Relaxed crystal structures

Se8S (C2), relaxed in r2SCAN:
{"group": "C2", "cell": {"a": 7.745, "b": 4.574, "c": 14.766, "beta": 90.22}, "sites": [["S", "2a", 0, 0.192, 0], ["Se", "4c", 0.1101, 0.8982, 0.1055], ["Se", "4c", 0.8932, 0.8953, 0.2187], ["Se", "4c", 0.0013, 0.2186, 0.3312], ["Se", "4c", 0.1094, 0.8963, 0.4439]]}

InSe (R3m), relaxed in r2SCAN:
{"group": "R3m", "cell": {"a": 4.044, "c": 26.067}, "sites": [["In", "3a", 0, 0, 0], ["In", "3a", 0, 0, 0.1074], ["Se", "3a", 0, 0, 0.8223], ["Se", "3a", 0, 0, 0.6184]]}

InSe (Pnnm), relaxed in r2SCAN:
{"group": "Pnnm", "cell": {"a": 4.863, "b": 11.019, "c": 4.133}, "sites": [["In", "4g", 0.1165, 0.1174, 0], ["Se", "4g", 0.9612, 0.3478, 0]]}

InSe (P-3m1), relaxed in r2SCAN:
{"group": "P-3m1", "cell": {"a": 4.052, "c": 8.678}, "sites": [["In", "2c", 0, 0, 0.1612], ["Se", "2d", "1/3", "2/3", 0.3058]]}

Cu2Se (P43212), relaxed in r2SCAN:
{"group": "P4_32_12", "cell": {"a": 4.267, "c": 10.773}, "sites": [["Cu", "8b", 0.4276, -0.1063, 0.1682], ["Se", "4a", 0.0956, 0.0956, 0]]}

InSe (R-3m), relaxed in r2SCAN:
{"group": "R-3m", "cell": {"a": 4.042, "c": 28.649}, "sites": [["In", "6c", 0, 0, 0.0488], ["Se", "6c", 0, 0, 0.4261]]}

InSe (P63/mmc), relaxed in r2SCAN:
{"group": "P6_3/mmc", "cell": {"a": 4.043, "c": 17.435}, "sites": [["In", "4f", "1/3", "2/3", 0.1697], ["Se", "4f", "1/3", "2/3", 0.5976]]}
